Relaxed surfaces of Ti3O (P6322)

Miller indices refer to the conventional cell with roughly a = 5.2 Å, c = 4.7 Å. A slab's termination, or an adsorbate's site, needn't be the most stable one. Unless it was free, the lattice is the bulk crystal's, which may come from another functional.

A (11-21) slab (10 O and 30 Ti atoms), relaxed in r2SCAN with the first 16 atoms held:
40
Lattice="6.9957 0 0 1.3669 6.8609 0 0 0 25.0543" pbc="T T F"
O 2.178 3.7 10.936
Ti 2.64 0.219 11.862
Ti 0.73 2.546 11.862
Ti 5.85 4.799 11.902
O 5.676 2.743 12.064
Ti 3.625 2.974 12.225
Ti 5.468 0.694 12.265
Ti 1.749 5.227 12.265
O 5.421 6.361 13.192
Ti 5.883 2.88 14.119
Ti 3.974 5.207 14.119
Ti 0.73 0.599 14.159
O 1.923 5.404 14.32
Ti 3.625 1.027 14.521
Ti 1.715 3.355 14.521
Ti 6.868 5.635 14.481
O 7.566 4.307 7.345
Ti 4.508 1.842 7.443
Ti 2.637 4.131 7.502
Ti 7.733 6.337 7.505
Ti 7.318 2.31 7.814
Ti 5.519 4.464 7.818
Ti 3.623 6.753 7.77
O 5.944 1.059 8.674
Ti 2.603 2.153 9.605
Ti 7.762 4.411 9.585
Ti 5.849 6.775 9.595
O 2.443 0.082 9.807
Ti 0.394 0.309 9.949
Ti 5.501 2.569 10.015
Ti 3.594 4.891 10.014
O 7.274 2.142 15.44
Ti 5.783 1.03 16.297
Ti 2.182 5.505 16.384
Ti 1.763 1.357 16.542
Ti 3.954 3.218 16.461
Ti 6.817 3.732 16.615
O 3.786 1.151 16.768
Ti 4.888 5.955 16.764
O 3.591 4.783 17.526

A (11-22) slab (12 O and 36 Ti atoms), relaxed in r2SCAN:
48
Lattice="6.9957 0 0 0 8.8744 0 0 0 24.0442" pbc="T T F"
Ti 6.094 2.886 7.534
Ti 6.126 5.968 7.525
O 0.65 7.373 7.455
Ti 6.12 0.013 7.629
O 4.155 5.89 7.657
Ti 2.189 6.029 7.894
Ti 1.892 3.049 8.121
Ti 1.917 8.864 8.075
Ti 4.231 4.42 9.041
Ti 4.205 1.546 9.124
Ti 4.233 7.407 9.058
O 2.141 1.468 9.402
O 5.639 2.959 9.517
Ti 0.165 7.316 9.624
Ti 0.084 1.492 9.745
Ti 0.066 4.422 9.68
Ti 2.384 5.913 10.798
Ti 2.335 2.868 10.923
Ti 2.408 8.862 10.852
O 0.355 5.9 11.103
O 3.832 7.379 11.092
Ti 5.295 5.959 11.397
Ti 5.227 0.003 11.482
Ti 5.235 2.944 11.505
Ti 0.488 7.381 12.539
Ti 0.427 1.522 12.647
Ti 0.495 4.44 12.562
O 5.368 1.463 12.942
O 1.891 2.942 12.952
Ti 3.388 7.306 13.121
Ti 3.338 1.476 13.246
Ti 3.314 4.425 13.192
Ti 5.638 5.93 14.299
Ti 5.557 2.879 14.42
Ti 5.656 8.859 14.365
O 0.083 7.396 14.527
O 3.582 5.905 14.642
Ti 1.518 5.983 14.92
Ti 1.489 2.97 14.986
Ti 1.492 8.857 15.003
Ti 3.83 7.487 15.924
Ti 3.806 4.427 15.969
Ti 3.533 1.592 16.15
O 1.568 1.453 16.387
Ti 6.598 4.45 16.415
Ti 6.592 1.531 16.519
Ti 6.624 7.323 16.51
O 5.072 2.936 16.589

A (10-10) slab (6 O and 18 Ti atoms), relaxed in r2SCAN with the first 8 atoms held:
24
Lattice="4.7633 0 0 0 5.1237 0 0 0 26.5326" pbc="T T F"
Ti 0 0.824 11.787
Ti 2.382 4.3 11.787
O 1.191 0 13.266
Ti 2.382 1.693 13.293
Ti 0 3.431 13.293
Ti 0 0.869 14.719
O 3.572 2.562 14.745
Ti 2.382 4.255 14.719
Ti 2.424 1.481 7.436
Ti 4.721 3.642 7.436
O 1.191 2.562 8.66
Ti 4.735 0.875 8.856
Ti 2.41 4.249 8.856
Ti 2.349 1.68 10.249
Ti 0.033 3.443 10.249
O 3.572 0 10.33
Ti 2.381 1.739 16.224
Ti 0.001 3.385 16.224
Ti 4.762 0.882 17.738
Ti 2.382 4.242 17.738
O 1.191 2.562 17.783
Ti 2.474 1.565 19.025
Ti 4.671 3.559 19.025
O 3.572 0 19.182

A (11-21) slab (20 O and 60 Ti atoms), relaxed in r2SCAN with the first 26 atoms held:
80
Lattice="6.9957 0 0 -2.7338 13.7218 0 0 0 25.9811" pbc="T T F"
Ti 2.225 1.967 10.936
Ti 4.134 4.295 10.936
Ti 0.858 8.828 10.936
Ti 2.767 11.156 10.936
O 2.687 5.448 11.862
O 1.32 12.309 11.862
Ti 4.483 2.062 12.829
Ti -0.637 4.315 12.789
Ti 1.273 6.642 12.789
Ti 3.116 8.922 12.829
Ti -2.003 11.175 12.789
Ti -0.094 13.503 12.789
O 2.432 1.831 12.991
O 1.065 8.692 12.991
Ti 0.382 1.634 13.192
Ti 2.258 3.887 13.152
Ti 4.101 6.167 13.192
Ti -0.985 8.495 13.192
Ti 0.891 10.748 13.152
Ti 2.734 13.028 13.192
O 5.93 2.787 14.119
O 4.563 9.648 14.119
Ti 2.607 1.654 15.045
Ti 4.516 3.981 15.045
Ti 1.24 8.515 15.045
Ti 3.149 10.842 15.045
O 3.139 10.745 7.529
O 4.302 0.253 8.273
O 2.957 7.093 8.269
Ti 1.841 11.914 8.287
Ti 1.28 2.764 8.363
Ti 3.161 5.039 8.427
Ti -0.077 9.668 8.431
Ti 6.321 0.481 8.495
Ti 4.993 7.283 8.453
Ti 2.791 9.154 8.571
Ti 2.3 0.129 8.737
Ti 5.961 4.636 8.703
Ti 4.567 11.444 8.656
Ti 4.071 2.306 8.761
Ti 0.952 6.967 8.756
O 0.814 1.219 9.624
O -0.541 8.081 9.608
Ti 4.452 0.105 10.505
Ti 6.398 2.438 10.53
Ti 1.252 4.702 10.545
Ti 3.084 6.961 10.506
Ti 5.004 9.295 10.482
Ti -0.126 11.552 10.559
O -0.811 4.475 10.737
O -2.178 11.34 10.721
Ti -0.978 6.534 10.905
Ti -2.34 13.386 10.909
Ti -0.66 6.271 15.06
Ti -2.025 13.131 15.089
O 2.919 12.878 15.242
O 4.296 6.038 15.265
Ti 5.474 1.213 15.427
Ti 4.104 8.1 15.436
Ti 0.873 12.692 15.441
Ti 0.348 3.463 15.475
Ti 2.262 5.822 15.504
Ti -1.031 10.339 15.475
O 2.145 0.134 16.371
O 0.776 6.989 16.36
Ti 0.759 1.354 17.244
Ti -0.585 8.255 17.229
Ti 1.206 10.403 17.233
Ti 4.439 5.78 17.323
Ti 3.137 12.701 17.282
Ti 2.533 3.606 17.393
Ti 0.274 5.383 17.459
Ti 4.086 10.05 17.546
Ti 3.614 0.833 17.566
Ti 2.205 7.785 17.606
Ti -1.013 12.27 17.555
Ti 5.413 3.206 17.689
O 0.479 3.354 17.712
O -0.844 10.239 17.71
O 4.005 4.241 18.457

A (11-23) slab (16 O and 48 Ti atoms), relaxed in r2SCAN with the first 24 atoms held:
64
Lattice="8.8744 0 0 4.4372 9.0419 0 0 0 25.4001" pbc="T T F"
O 5.916 8.746 10.724
Ti 8.874 1.032 11.302
Ti 2.932 1.07 11.278
Ti 5.943 1.07 11.278
O 2.958 3.137 11.399
Ti 2.932 5.203 11.519
Ti 5.943 5.203 11.519
Ti 8.874 5.241 11.495
O 10.354 6.569 12.074
Ti 5.943 7.935 12.628
Ti 11.806 7.935 12.628
O 7.395 0.959 12.748
Ti 8.874 7.896 12.652
Ti 4.437 3.064 12.845
Ti 1.505 3.025 12.869
Ti 7.369 3.025 12.869
O 5.916 4.391 13.423
Ti 4.437 5.719 14.001
Ti 7.369 5.757 13.977
Ti 10.38 5.757 13.977
O 7.395 7.823 14.098
Ti 2.932 0.848 14.218
Ti 5.943 0.848 14.218
Ti 8.874 0.886 14.194
O 2.939 0.88 7.551
Ti 2.94 2.77 7.626
Ti 6.013 2.769 7.63
Ti 8.846 2.71 7.743
O 10.359 4.224 7.86
Ti 2.825 5.587 8.617
Ti 5.854 5.316 8.687
Ti 8.841 5.322 8.675
O 11.866 7.518 8.711
Ti 7.335 0.447 8.778
Ti 1.53 0.579 8.83
Ti 4.425 0.606 8.764
O 5.925 1.858 9.426
Ti 4.435 3.206 9.935
Ti 10.423 3.272 9.907
Ti 7.371 3.212 9.955
O 7.384 5.302 10.043
Ti 10.345 7.346 10.138
Ti 4.442 7.42 10.117
Ti 7.348 7.364 10.21
O 1.468 2.218 14.766
Ti 2.886 3.591 15.317
Ti 8.869 3.545 15.372
Ti 5.911 3.634 15.364
O 2.943 5.658 15.472
Ti 8.896 7.765 15.528
Ti 5.979 7.662 15.574
Ti 11.809 7.754 15.581
O 5.926 0.077 16.069
Ti 1.44 1.318 16.649
Ti 4.44 1.366 16.676
Ti 7.338 1.475 16.717
O 7.426 3.435 16.794
Ti 4.423 5.637 16.819
Ti 10.248 5.67 16.796
Ti 7.279 5.366 16.919
O 5.922 6.762 17.606
Ti 7.409 8.211 17.736
Ti 4.474 8.292 17.784
Ti 10.334 8.291 17.897

A (21-32) slab (16 O and 48 Ti atoms), relaxed in r2SCAN with the first 25 atoms held:
64
Lattice="6.9957 0 0 0.5094 11.2888 0 0 0 25.6943" pbc="T T F"
O 1.32 6.099 10.786
Ti 3.371 6.251 11.023
Ti 1.113 8.147 10.999
Ti 5.28 8.532 11.488
Ti 3.022 10.428 11.464
O 4.818 4.936 11.7
Ti 7.123 10.774 11.905
Ti 4.389 1.339 11.953
O 6.44 1.532 12.157
Ti 1.494 1.685 12.394
Ti 6.232 3.581 12.37
Ti 1.146 5.861 12.835
Ti 3.404 3.966 12.859
O 2.942 0.37 13.072
Ti 5.247 6.208 13.276
Ti 3.022 8.061 13.325
O 5.073 8.255 13.529
Ti 4.865 10.303 13.741
Ti 7.123 8.408 13.765
Ti 6.265 1.295 14.206
Ti 2.037 10.688 14.231
O 1.575 7.092 14.443
Ti 3.371 1.642 14.647
Ti 1.146 3.495 14.696
O 3.196 3.689 14.9
Ti 0.618 1.59 7.529
O 3.006 7.301 7.762
O 4.61 4.015 7.866
Ti 4.905 1.96 8.039
Ti 2.592 3.773 8.056
Ti 6.619 4.07 8.339
Ti 4.325 6.03 8.261
Ti 1.574 6.41 8.739
Ti 6.225 8.171 8.852
O 1.106 2.825 9.025
Ti 3.333 8.617 9.135
Ti 1.136 10.558 9.322
O 3.163 10.629 9.34
Ti 2.538 1.391 9.56
Ti 5.152 10.758 9.692
Ti 6.705 1.82 10.136
Ti 4.437 3.718 10.078
O 6.673 9.523 10.295
Ti 1.497 4.068 10.583
Ti 6.269 5.931 10.586
Ti 5.242 3.797 15.114
Ti 2.994 5.743 15.12
Ti 4.918 7.982 15.55
Ti 7.14 6.078 15.582
O 6.703 2.481 15.803
Ti 1.887 8.355 16.092
Ti 6.758 10.209 16.164
Ti 1.118 1.127 16.384
O 1.84 10.418 16.369
Ti 3.884 10.378 16.438
Ti 5.223 1.502 16.8
Ti 2.987 3.392 16.912
Ti 7.061 3.748 17.298
O 5.362 9.173 17.313
Ti 4.889 5.618 17.371
Ti 1.997 5.87 17.648
Ti 6.66 7.69 17.709
O 6.937 5.692 17.822
Ti 3.815 7.967 18.013

A (21-32) slab (16 O and 48 Ti atoms), relaxed in r2SCAN with the first 24 atoms held:
64
Lattice="6.9957 0 0 0.5094 11.2888 0 0 0 25.4657" pbc="T T F"
Ti 7.157 6.122 11.047
Ti 4.898 8.018 11.023
O 6.694 2.526 11.26
Ti 2.004 8.364 11.464
Ti 6.775 10.217 11.512
O 1.83 10.411 11.717
Ti 1.113 1.171 11.929
Ti 3.88 10.564 11.953
Ti 5.28 1.556 12.418
Ti 3.022 3.451 12.394
O 5.327 9.248 12.631
Ti 7.123 3.798 12.835
Ti 4.898 5.651 12.884
O 6.949 5.845 13.088
Ti 2.004 5.997 13.325
Ti 6.741 7.893 13.3
Ti 3.913 8.278 13.79
Ti 1.655 10.174 13.765
O 3.451 4.682 14.002
Ti 5.756 10.52 14.206
Ti 3.022 1.085 14.255
O 5.073 1.278 14.459
Ti 0.128 1.431 14.696
Ti 4.865 3.327 14.671
O 6.481 1.583 7.477
Ti 4.454 1.38 7.63
Ti 7.208 10.81 7.693
Ti 1.497 1.693 8.028
Ti 6.239 3.587 7.978
Ti 3.392 3.912 8.323
Ti 1.056 5.794 8.36
O 2.98 0.374 8.484
Ti 5.272 6.174 8.843
O 4.987 8.235 8.832
Ti 2.992 8.033 8.887
Ti 4.919 10.288 9.127
Ti 7.001 8.342 9.254
Ti 2.131 10.655 9.646
Ti 6.315 1.315 9.671
O 1.535 7.099 9.875
Ti 3.402 1.653 10.137
Ti 1.149 3.509 10.138
O 3.208 3.698 10.363
Ti 2.952 5.73 10.547
Ti 5.251 3.83 10.578
Ti 6.777 5.567 15.116
Ti 2.019 3.717 15.169
O 1.584 0.11 15.377
Ti 3.826 5.972 15.554
Ti 1.608 7.822 15.735
O 3.722 8.02 15.831
Ti 3.503 10.04 15.96
Ti 5.778 8.038 16.058
Ti 0.658 10.374 16.383
Ti 4.919 1.083 16.526
Ti 2.072 1.462 16.778
O 7.197 6.768 16.824
Ti 6.805 3.179 17.051
Ti 1.614 5.409 17.285
O 1.866 3.385 17.399
Ti 3.933 3.481 17.454
Ti 5.617 5.758 17.606
Ti 3.55 7.546 17.763
O 5.345 2.33 17.982

A (0001) slab (12 O and 36 Ti atoms), relaxed in r2SCAN:
48
Lattice="5.1237 0 0 0 8.8744 0 0 0 28.9898" pbc="T T F"
O 5.118 5.91 7.553
Ti 4.342 4.422 8.506
Ti 1.625 5.979 8.549
Ti 4.211 7.323 8.47
Ti 4.325 1.499 8.566
Ti 1.668 0.023 8.668
Ti 1.725 2.954 8.661
O 2.574 7.382 9.744
O 5.112 2.967 9.763
Ti 3.391 0.007 10.883
Ti 0.881 1.523 10.918
Ti 3.425 2.92 10.897
Ti 0.806 4.453 10.908
Ti 3.431 5.936 10.898
Ti 0.868 7.349 10.908
O 2.567 1.474 12.11
O 5.115 5.916 12.105
Ti 1.743 0.002 13.31
Ti 4.25 1.507 13.316
Ti 1.695 2.93 13.316
Ti 4.302 4.437 13.31
Ti 1.691 5.944 13.298
Ti 4.25 7.369 13.297
O 0.003 2.955 14.5
O 2.559 7.392 14.489
Ti 3.383 0 15.68
Ti 0.871 1.506 15.692
Ti 3.435 2.932 15.693
Ti 0.819 4.44 15.68
Ti 3.435 5.945 15.674
Ti 0.867 7.367 15.674
O 2.57 1.479 16.885
O 5.119 5.911 16.879
Ti 1.756 0.016 18.082
Ti 4.254 1.499 18.092
Ti 1.694 2.912 18.081
Ti 4.295 4.444 18.107
Ti 1.681 5.96 18.072
Ti 4.261 7.357 18.093
O 5.112 2.945 19.245
O 2.573 7.404 19.227
Ti 0.894 4.46 20.321
Ti 0.837 7.392 20.329
Ti 0.937 1.542 20.441
Ti 3.361 5.936 20.423
Ti 3.474 2.886 20.519
Ti 3.343 8.859 20.484
O 2.567 1.473 21.437

A (10-11) slab (16 O and 48 Ti atoms), relaxed in r2SCAN:
64
Lattice="5.1237 0 0 0 13.0196 0 0 0 27.6869" pbc="T T F"
Ti 1.582 0.106 7.519
Ti 0.847 2.645 8.161
Ti 3.275 9.223 8.241
Ti 4.252 11.984 8.548
O 2.552 3.683 8.602
Ti 1.624 5.461 8.61
O 5.034 10.134 8.611
Ti 3.3 1.802 9.001
Ti 0.693 8.301 9.113
O 5.111 6.367 9.174
O 2.591 12.896 9.247
Ti 1.64 10.999 9.346
Ti 4.272 4.473 9.44
Ti 3.413 7.123 9.996
Ti 0.89 0.672 10.108
Ti 1.767 3.507 10.621
Ti 4.335 10.026 10.64
Ti 0.893 6.231 11.136
Ti 3.44 12.76 11.136
Ti 1.761 8.982 11.623
Ti 4.298 2.458 11.663
O 2.595 7.114 11.923
O 0.013 0.601 11.973
Ti 3.429 5.24 12.224
Ti 0.872 11.762 12.254
O 2.625 3.35 12.487
O 0.081 9.87 12.477
Ti 1.724 1.501 12.75
Ti 4.299 8.008 12.69
Ti 0.934 4.203 13.337
Ti 3.498 10.709 13.345
Ti 1.784 6.974 13.823
Ti 4.346 0.457 13.864
Ti 3.496 3.228 14.349
Ti 0.936 9.742 14.342
Ti 4.286 5.93 14.937
Ti 1.737 12.443 14.997
O 0.063 4.081 15.2
O 2.642 10.581 15.21
Ti 3.434 8.689 15.433
Ti 0.867 2.192 15.463
O 2.575 6.831 15.714
O 0.033 0.317 15.764
Ti 1.736 4.973 16.024
Ti 4.323 11.469 16.063
Ti 3.455 1.2 16.551
Ti 0.878 7.691 16.551
Ti 1.774 10.425 17.047
Ti 4.328 3.925 17.066
Ti 3.452 6.76 17.579
Ti 0.851 0.308 17.691
Ti 1.711 2.959 18.246
Ti 4.201 9.452 18.341
O 0.029 7.555 18.44
O 2.55 1.065 18.513
Ti 3.255 12.15 18.574
Ti 0.738 5.629 18.686
Ti 4.186 1.971 19.077
O 5.114 3.748 19.085
Ti 1.69 8.467 19.139
O 2.472 10.317 19.076
Ti 0.713 11.228 19.446
Ti 3.409 4.786 19.526
Ti 4.144 7.325 20.168

A (21-31) slab (14 O and 42 Ti atoms), relaxed in r2SCAN with the first 22 atoms held:
56
Lattice="6.9957 0 0 -2.3856 9.7854 0 0 0 25.4911" pbc="T T F"
Ti 1.749 6.563 10.768
Ti 0.73 3.862 10.994
O 5.676 4.1 11.145
Ti 3.625 4.362 11.249
O -1.575 7.88 11.409
Ti 2.64 1.597 11.531
Ti 5.468 2.152 11.813
Ti 2.097 9.173 12.096
Ti -2.004 9.673 12.35
Ti 3.974 6.971 12.576
O 1.923 7.209 12.727
Ti -0.128 7.471 12.831
O 4.054 1.204 12.99
Ti -1.113 4.706 13.113
Ti 1.715 5.261 13.395
Ti 0.73 2.497 13.678
Ti 3.625 2.997 13.932
Ti 2.607 0.295 14.158
O 0.556 0.533 14.309
Ti 5.501 0.795 14.412
O 0.301 4.313 14.572
Ti 2.131 7.816 14.695
Ti 3.932 9.714 7.524
Ti 2.378 0.153 7.673
O 3.812 7.694 7.819
Ti -1.118 7.569 7.969
Ti 1.764 7.919 8.24
O 5.935 1.665 8.286
Ti 0.746 5.285 8.474
Ti 3.581 5.83 8.709
Ti 2.622 2.991 9.058
Ti 5.508 3.381 9.162
Ti 4.493 0.761 9.406
O 2.447 1.001 9.526
Ti 0.416 1.264 9.62
O 2.201 4.793 9.819
Ti 4.018 8.284 9.953
Ti -0.14 8.851 10.287
Ti -1.136 6.066 10.483
Ti -2.025 8.386 15.016
Ti 3.962 5.596 15.221
Ti -0.118 6.096 15.517
Ti 5.867 3.396 15.747
O 3.819 3.612 15.958
Ti 1.737 3.942 15.975
O 3.54 7.414 16.162
Ti 0.754 1.14 16.312
Ti 3.505 1.691 16.63
Ti 0.182 8.677 16.891
Ti 3.051 9.242 16.906
Ti 2.042 6.515 17.206
O 2.205 0.653 17.547
Ti 5.004 6.861 17.475
O 0.04 6.701 17.644
Ti 3.949 4.472 17.794
Ti -0.08 4.662 17.915

A (20-21) slab (24 O and 72 Ti atoms), relaxed in r2SCAN:
96
Lattice="5.1237 0 0 0 21.0184 0 0 0 26.7669" pbc="T T F"
Ti 3.535 2.264 7.595
Ti 1.486 9.864 7.864
Ti 4.108 20.451 7.886
O 2.515 0.571 8.083
O 5.036 10.888 8.15
Ti 0.749 7.113 8.32
Ti 3.316 17.67 8.347
O 2.459 8.208 8.429
Ti 4.14 14.906 8.438
O 5.047 18.78 8.386
Ti 1.599 4.195 8.452
Ti 0.834 1.503 8.749
Ti 3.549 11.94 8.767
Ti 1.667 19.791 8.929
Ti 4.179 9.196 8.984
Ti 0.698 17.11 9.3
Ti 3.239 6.548 9.368
Ti 4.283 3.689 9.742
Ti 1.818 14.247 9.726
Ti 0.917 11.416 9.946
Ti 3.427 0.947 10.047
O 0.093 15.303 10.1
O 2.6 4.773 10.154
Ti 1.716 8.707 10.393
Ti 4.305 19.243 10.375
O 2.584 12.504 10.481
O 5.12 2 10.597
Ti 0.909 5.821 10.749
Ti 3.523 16.339 10.721
Ti 4.314 13.598 10.943
Ti 1.689 3.095 11.029
Ti 0.868 0.32 11.388
Ti 3.444 10.812 11.37
Ti 1.74 18.493 11.628
Ti 4.275 7.963 11.681
Ti 3.472 5.211 12.022
Ti 0.942 15.73 11.951
O 2.621 9.096 12.203
O 0.079 19.606 12.191
Ti 4.332 2.469 12.431
Ti 1.788 12.948 12.359
O 2.609 16.822 12.503
O 0.033 6.301 12.567
Ti 0.923 10.173 12.755
Ti 3.501 20.68 12.769
Ti 1.723 7.42 13.021
Ti 4.292 17.931 12.993
Ti 0.884 4.605 13.41
Ti 3.446 15.11 13.357
Ti 4.285 12.296 13.745
Ti 1.73 1.784 13.774
Ti 3.485 9.543 14.011
Ti 0.939 20.054 13.998
O 2.595 13.414 14.2
O 0.047 2.893 14.264
Ti 1.77 17.247 14.336
Ti 4.35 6.768 14.408
O 2.64 0.11 14.576
O 0.059 10.62 14.564
Ti 0.91 14.504 14.745
Ti 3.504 3.986 14.816
Ti 4.302 1.222 15.139
Ti 1.714 11.753 15.086
Ti 0.882 8.904 15.397
Ti 3.43 19.396 15.379
Ti 4.251 16.621 15.738
Ti 1.752 6.118 15.824
Ti 0.962 3.377 16.046
Ti 3.471 13.895 16.018
O 2.558 17.715 16.17
O 0.022 7.211 16.285
Ti 1.743 0.473 16.392
Ti 4.278 11.008 16.374
O 0.038 14.943 16.613
O 2.654 4.412 16.667
Ti 0.865 18.769 16.72
Ti 3.479 8.3 16.821
Ti 4.38 5.469 17.041
Ti 1.721 16.026 17.025
Ti 0.677 13.168 17.399
Ti 3.26 2.606 17.467
Ti 1.617 10.52 17.783
Ti 4.229 20.944 17.838
Ti 0.988 7.776 17.999
Ti 3.396 18.213 18.018
Ti 1.578 4.81 18.329
O 5.021 11.507 18.338
Ti 4.161 15.521 18.314
O 2.485 0.936 18.381
Ti 0.754 2.046 18.42
Ti 3.311 12.603 18.447
O 2.474 8.828 18.617
O 5.077 19.144 18.684
Ti 4.048 9.852 18.903
Ti 1.546 20.284 18.881
Ti 0.974 17.452 19.172
